Relaxed structures: Fm-3m Au(111) on Fm-3m Cs2ZrCl6(111)

19 cells of Au(111) on 3 of Cs2ZrCl6(111), with [5-3-2] along [1-21]; the film is strained by −0.3% and −0.3% in the plane and +0.4% along its normal. The learned potential PET-MAD placed the film on the substrate, for up to three pairs of terminations. DFT then relaxed up to 6 Å on each side of the interface, with the rest of the substrate held and the rest of the film rigid, and the same atoms of each slab alone.

The interface (Au95Cl72Cs24Zr12), relaxed in r2SCAN+rVV10:
203
Lattice="0 12.636 0 -10.9431 -6.318 0 0 0 48" pbc="T T F"
Cl -9.186 -5.298 7.171
Cs -10.939 -2.104 7.222
Cs -3.643 -2.104 7.222
Cl -7.298 -2.028 7.168
Cl -9.059 1.021 7.174
Cl -5.538 1.02 7.171
Cl -1.764 1.021 7.174
Cs -7.291 4.214 7.222
Cl -3.65 4.29 7.168
Cl -5.412 7.339 7.174
Cl -1.891 7.338 7.171
Cl -0.003 10.608 7.168
Zr -7.297 0.004 8.564
Zr -0.002 0.004 8.564
Zr -3.65 6.322 8.564
Cl -9.033 -1.002 10.026
Cl -5.563 -1.001 10.026
Cl -1.738 -1.002 10.026
Cl -7.298 2.005 10.031
Cl -0.002 2.005 10.031
Cl -9.211 5.317 10.026
Cl -5.385 5.316 10.026
Cl -1.916 5.317 10.026
Cl -3.65 8.323 10.031
Cs -7.293 -4.207 10.131
Cs -10.94 2.111 10.131
Cs -3.645 2.111 10.131
Cs -7.295 0 13.114
Cs 0 0 13.114
Cs -3.648 6.318 13.114
Cl -9.045 -3.202 13.174
Cl -5.546 -3.202 13.174
Cl -3.648 0.085 13.174
Cl -9.193 3.116 13.174
Cl -5.397 3.116 13.174
Cl -1.898 3.116 13.174
Cl -7.295 6.404 13.174
Cl 0 6.404 13.174
Cl -1.75 9.434 13.174
Zr -7.295 -4.212 14.603
Zr -3.648 2.106 14.603
Zr 0 8.424 14.603
Cl -9.045 -5.222 16.032
Cl -7.295 -2.192 16.032
Cl -9.193 1.096 16.032
Cl -5.397 1.096 16.032
Cl -1.898 1.096 16.032
Cl -3.648 4.127 16.032
Cl -5.546 7.414 16.032
Cl -1.75 7.414 16.032
Cl 0 10.444 16.032
Cs -3.648 -2.106 16.092
Cs -7.295 4.212 16.092
Cs 0 4.212 16.092
Cs -7.295 -4.212 19.07
Cl -9.193 -1.096 19.131
Cl -5.397 -1.096 19.131
Cl -1.898 -1.096 19.131
Cs -3.648 2.106 19.07
Cl -7.295 2.191 19.131
Cl 0 2.192 19.131
Cl -9.045 5.222 19.131
Cl -5.546 5.222 19.131
Cl -1.75 5.222 19.131
Cs 0 8.424 19.07
Cl -3.648 8.51 19.131
Zr -3.648 -2.106 20.56
Zr -7.295 4.212 20.56
Zr 0 4.212 20.56
Cl -9.193 -3.116 21.988
Cl -5.397 -3.116 21.988
Cl -3.648 -0.086 21.988
Cs -7.295 0 22.049
Cs 0 0 22.049
Cl -9.045 3.202 21.988
Cl -5.546 3.202 21.988
Cl -1.75 3.202 21.988
Cl -7.295 6.232 21.988
Cl 0 6.232 21.988
Cs -3.648 6.318 22.049
Cl -1.898 9.52 21.988
Cs -10.937 -2.108 25.025
Cs -7.283 4.209 25.027
Cs -3.637 10.532 25.02
Cl -7.287 -2.006 25.091
Cl -9.022 0.996 25.109
Cl -5.55 0.995 25.111
Cl -1.727 1.002 25.104
Cl -10.934 4.309 25.097
Cl -3.643 4.318 25.117
Cl -9.203 7.316 25.09
Cl -5.375 7.321 25.098
Cl -1.904 7.325 25.104
Zr -7.287 -0.012 26.576
Zr -10.933 6.312 26.569
Zr -3.639 6.331 26.578
Cs -10.925 2.104 27.835
Cs -3.634 2.108 27.836
Cs -7.296 8.418 27.808
Cl -10.925 -4.29 27.967
Cl -9.052 -1.041 27.962
Cl -5.526 -1.04 27.968
Cl -7.286 2.019 27.976
Cl -9.161 5.293 27.952
Cl -5.403 5.321 27.981
Cl -1.876 5.318 27.973
Cl -3.645 8.376 27.958
Cl -1.754 11.609 27.956
Au -9.866 -4.539 31.162
Au -8.717 -1.876 31.159
Au -5.841 -1.542 31.152
Au -2.959 -1.205 31.17
Au -10.445 0.452 31.195
Au -7.568 0.788 31.17
Au -4.688 1.115 31.205
Au -1.806 1.452 31.186
Au -9.294 3.114 31.191
Au -6.409 3.443 31.178
Au -3.532 3.777 31.198
Au -0.653 4.106 31.178
Au -8.14 5.772 31.166
Au -5.26 6.104 31.156
Au -2.378 6.438 31.167
Au -6.985 8.432 31.232
Au -4.109 8.764 31.153
Au -1.234 9.101 31.206
Au -0.08 11.758 31.174
Au -10.068 -2.869 33.562
Au -7.191 -2.529 33.571
Au -4.314 -2.209 33.553
Au -8.919 -0.212 33.566
Au -6.044 0.117 33.566
Au -3.16 0.45 33.578
Au -0.278 0.788 33.565
Au -10.647 2.117 33.584
Au -7.766 2.45 33.571
Au -4.892 2.785 33.581
Au -2.004 3.115 33.578
Au -9.497 4.78 33.569
Au -6.619 5.114 33.561
Au -3.74 5.446 33.563
Au -0.861 5.773 33.571
Au -8.352 7.435 33.576
Au -5.456 7.766 33.572
Au -2.589 8.101 33.568
Au -1.435 10.768 33.573
Au -8.527 -3.538 35.924
Au -5.647 -3.205 35.924
Au -10.254 -1.21 35.924
Au -7.375 -0.877 35.924
Au -4.495 -0.545 35.924
Au -1.615 -0.212 35.924
Au -9.102 1.45 35.924
Au -6.223 1.783 35.924
Au -3.343 2.115 35.924
Au -0.463 2.448 35.924
Au -10.83 3.778 35.924
Au -7.95 4.111 35.924
Au -5.071 4.443 35.924
Au -2.191 4.776 35.924
Au -9.678 6.438 35.924
Au -6.799 6.771 35.924
Au -3.919 7.103 35.924
Au -1.039 7.436 35.924
Au -2.767 9.764 35.924
Au -9.87 -4.54 38.307
Au -8.718 -1.88 38.307
Au -5.838 -1.547 38.307
Au -2.958 -1.215 38.307
Au -10.446 0.448 38.307
Au -7.566 0.78 38.307
Au -4.686 1.113 38.307
Au -1.807 1.445 38.307
Au -9.294 3.108 38.307
Au -6.414 3.441 38.307
Au -3.534 3.773 38.307
Au -0.655 4.106 38.307
Au -8.142 5.768 38.307
Au -5.262 6.101 38.307
Au -2.382 6.433 38.307
Au -6.99 8.429 38.307
Au -4.11 8.761 38.307
Au -1.231 9.094 38.307
Au -0.079 11.754 38.307
Au -10.06 -2.877 40.747
Au -7.181 -2.544 40.747
Au -4.301 -2.212 40.747
Au -8.909 -0.216 40.747
Au -6.029 0.116 40.747
Au -3.149 0.449 40.747
Au -0.269 0.781 40.747
Au -10.636 2.111 40.747
Au -7.757 2.444 40.747
Au -4.877 2.776 40.747
Au -1.997 3.109 40.747
Au -9.485 4.771 40.747
Au -6.605 5.104 40.747
Au -3.725 5.437 40.747
Au -0.845 5.769 40.747
Au -8.333 7.432 40.747
Au -5.453 7.764 40.747
Au -2.573 8.097 40.747
Au -1.421 10.757 40.747

The strained slab of Fm-3m Au(111) alone (Au95), relaxed in r2SCAN+rVV10:
95
Lattice="0 12.636 0 -10.9431 -6.318 0 0 0 23.04" pbc="T T F"
Au -9.871 -4.537 6.783
Au -8.719 -1.877 6.782
Au -5.839 -1.545 6.782
Au -2.959 -1.212 6.782
Au -10.447 0.45 6.783
Au -7.567 0.783 6.783
Au -4.687 1.115 6.783
Au -1.808 1.448 6.783
Au -9.295 3.111 6.783
Au -6.415 3.443 6.783
Au -3.535 3.776 6.783
Au -0.655 4.108 6.783
Au -8.143 5.771 6.783
Au -5.263 6.103 6.782
Au -2.383 6.436 6.782
Au -6.991 8.431 6.783
Au -4.111 8.764 6.782
Au -1.231 9.096 6.783
Au -0.08 11.757 6.783
Au -10.074 -2.875 9.174
Au -7.195 -2.542 9.174
Au -4.315 -2.21 9.174
Au -8.922 -0.215 9.174
Au -6.042 0.117 9.174
Au -3.163 0.45 9.174
Au -0.283 0.783 9.174
Au -10.65 2.113 9.174
Au -7.77 2.445 9.174
Au -4.891 2.778 9.174
Au -2.011 3.111 9.174
Au -9.498 4.773 9.174
Au -6.619 5.106 9.174
Au -3.739 5.438 9.174
Au -0.859 5.771 9.174
Au -8.347 7.433 9.174
Au -5.467 7.766 9.174
Au -2.587 8.099 9.174
Au -1.435 10.759 9.174
Au -8.53 -3.543 11.526
Au -5.65 -3.21 11.526
Au -10.258 -1.215 11.526
Au -7.378 -0.883 11.526
Au -4.499 -0.55 11.526
Au -1.619 -0.218 11.526
Au -9.106 1.445 11.526
Au -6.226 1.778 11.526
Au -3.347 2.11 11.526
Au -0.467 2.443 11.526
Au -10.834 3.773 11.526
Au -7.954 4.105 11.526
Au -5.074 4.438 11.526
Au -2.195 4.77 11.526
Au -9.682 6.433 11.526
Au -6.802 6.766 11.526
Au -3.922 7.098 11.526
Au -1.043 7.431 11.526
Au -2.771 9.758 11.526
Au -9.874 -4.545 13.909
Au -8.722 -1.885 13.909
Au -5.842 -1.552 13.909
Au -2.962 -1.22 13.909
Au -10.45 0.443 13.909
Au -7.57 0.775 13.909
Au -4.69 1.108 13.909
Au -1.81 1.44 13.909
Au -9.298 3.103 13.909
Au -6.418 3.435 13.909
Au -3.538 3.768 13.909
Au -0.658 4.1 13.909
Au -8.146 5.763 13.909
Au -5.266 6.096 13.909
Au -2.386 6.428 13.909
Au -6.994 8.423 13.909
Au -4.114 8.756 13.909
Au -1.234 9.088 13.909
Au -0.082 11.749 13.909
Au -10.064 -2.882 16.349
Au -7.184 -2.549 16.349
Au -4.305 -2.217 16.349
Au -8.912 -0.222 16.349
Au -6.032 0.111 16.349
Au -3.153 0.443 16.349
Au -0.273 0.776 16.349
Au -10.64 2.106 16.349
Au -7.76 2.439 16.349
Au -4.88 2.771 16.349
Au -2.001 3.104 16.349
Au -9.488 4.766 16.349
Au -6.608 5.099 16.349
Au -3.729 5.431 16.349
Au -0.849 5.764 16.349
Au -8.336 7.426 16.349
Au -5.457 7.759 16.349
Au -2.577 8.092 16.349
Au -1.425 10.752 16.349
